Relaxed structures: ScAuGa

One point defect at a time was put into ScAuGa: Sc vacancy (site 1 of 2); Au-on-Sc antisite (site 2 of 2); Au-on-Ga antisite. The perfect cell has 36 atoms. Its lattice was held, and the atoms relaxed.

ScAuGa (P-6m2), relaxed in r2SCAN:
{"group": "P-6m2", "cell": {"a": 4.391, "c": 6.585}, "sites": [["Au", "2i", "2/3", "1/3", 0.2361], ["Ga", "2h", "1/3", "2/3", 0.2862], ["Sc", "1a", 0, 0, 0], ["Sc", "1b", 0, 0, 0.5]]}

A neutral Sc vacancy (site 1 of 2) in ScAuGa (P-6m2), 36-atom cell, relaxed in r2SCAN:
{"group": "P-62m", "cell": {"a": 7.605, "c": 13.171}, "sites": [["Au", "6i", 0, 0.3338, 0.3669], ["Au", "6i", 0, 0.339, 0.1307], ["Ga", "6i", 0, 0.6674, 0.3935], ["Ga", "6i", 0, 0.6779, 0.1027], ["Sc", "1b", 0, 0, 0.5], ["Sc", "2c", "1/3", "2/3", 0], ["Sc", "2d", "1/3", "2/3", 0.5], ["Sc", "2e", 0, 0, 0.2415], ["Sc", "4h", "1/3", "2/3", 0.2486]]}

A neutral Sc vacancy (site 1 of 2) in ScAuGa (P-6m2), 36-atom cell, relaxed in PBEsol:
{"group": "P-62m", "cell": {"a": 7.577, "c": 12.956}, "sites": [["Au", "6i", 0, 0.3337, 0.3668], ["Au", "6i", 0, 0.3393, 0.129], ["Ga", "6i", 0, 0.6673, 0.391], ["Ga", "6i", 0, 0.6774, 0.1061], ["Sc", "1b", 0, 0, 0.5], ["Sc", "2c", "1/3", "2/3", 0], ["Sc", "2d", "1/3", "2/3", 0.5], ["Sc", "2e", 0, 0, 0.242], ["Sc", "4h", "1/3", "2/3", 0.2488]]}

A neutral Au-on-Sc antisite (site 2 of 2) in ScAuGa (P-6m2), 36-atom cell, relaxed in r2SCAN:
{"group": "P-62m", "cell": {"a": 7.605, "c": 13.171}, "sites": [["Au", "1a", 0, 0, 0], ["Au", "6i", 0, 0.3337, 0.3659], ["Au", "6i", 0, 0.3357, 0.1338], ["Ga", "6i", 0, 0.6671, 0.3932], ["Ga", "6i", 0, 0.6717, 0.1055], ["Sc", "1b", 0, 0, 0.5], ["Sc", "2c", "1/3", "2/3", 0], ["Sc", "2d", "1/3", "2/3", 0.5], ["Sc", "2e", 0, 0, 0.247], ["Sc", "4h", "1/3", "2/3", 0.2518]]}

A neutral Au-on-Sc antisite (site 2 of 2) in ScAuGa (P-6m2), 36-atom cell, relaxed in PBEsol:
{"group": "P-62m", "cell": {"a": 7.577, "c": 12.956}, "sites": [["Au", "1a", 0, 0, 0], ["Au", "6i", 0, 0.3335, 0.3658], ["Au", "6i", 0, 0.3349, 0.1318], ["Ga", "6i", 0, 0.667, 0.3914], ["Ga", "6i", 0, 0.6703, 0.108], ["Sc", "1b", 0, 0, 0.5], ["Sc", "2c", "1/3", "2/3", 0], ["Sc", "2d", "1/3", "2/3", 0.5], ["Sc", "2e", 0, 0, 0.2467], ["Sc", "4h", "1/3", "2/3", 0.2516]]}

A neutral Au-on-Ga antisite in ScAuGa (P-6m2), 36-atom cell, relaxed in r2SCAN:
{"group": "P31m", "cell": {"a": 7.605, "c": 13.171}, "sites": [["Au", "1a", 0, 0, 0.1124], ["Au", "3c", 0, 0.6477, 0.1194], ["Au", "3c", 0, 0.6654, 0.621], ["Au", "3c", 0, 0.6655, 0.3782], ["Au", "3c", 0, 0.6658, 0.8808], ["Ga", "1a", 0, 0, 0.3951], ["Ga", "1a", 0, 0, 0.6099], ["Ga", "1a", 0, 0, 0.8815], ["Ga", "2b", "1/3", "2/3", 0.148], ["Ga", "2b", "1/3", "2/3", 0.3553], ["Ga", "2b", "1/3", "2/3", 0.6446], ["Ga", "2b", "1/3", "2/3", 0.8552], ["Sc", "3c", 0, 0.3149, 0.2476], ["Sc", "3c", 0, 0.3279, 0.7501], ["Sc", "3c", 0, 0.3328, 0.0012], ["Sc", "3c", 0, 0.3387, 0.4998]]}

A neutral Au-on-Ga antisite in ScAuGa (P-6m2), 36-atom cell, relaxed in PBEsol:
{"group": "P31m", "cell": {"a": 7.577, "c": 12.956}, "sites": [["Au", "1a", 0, 0, 0.1148], ["Au", "3c", 0, 0.6491, 0.1201], ["Au", "3c", 0, 0.6656, 0.6211], ["Au", "3c", 0, 0.6656, 0.378], ["Au", "3c", 0, 0.6659, 0.8804], ["Ga", "1a", 0, 0, 0.392], ["Ga", "1a", 0, 0, 0.6144], ["Ga", "1a", 0, 0, 0.8781], ["Ga", "2b", "1/3", "2/3", 0.1454], ["Ga", "2b", "1/3", "2/3", 0.3571], ["Ga", "2b", "1/3", "2/3", 0.6428], ["Ga", "2b", "1/3", "2/3", 0.8572], ["Sc", "3c", 0, 0.3176, 0.2476], ["Sc", "3c", 0, 0.3301, 0.7503], ["Sc", "3c", 0, 0.3322, 0.0014], ["Sc", "3c", 0, 0.338, 0.4998]]}
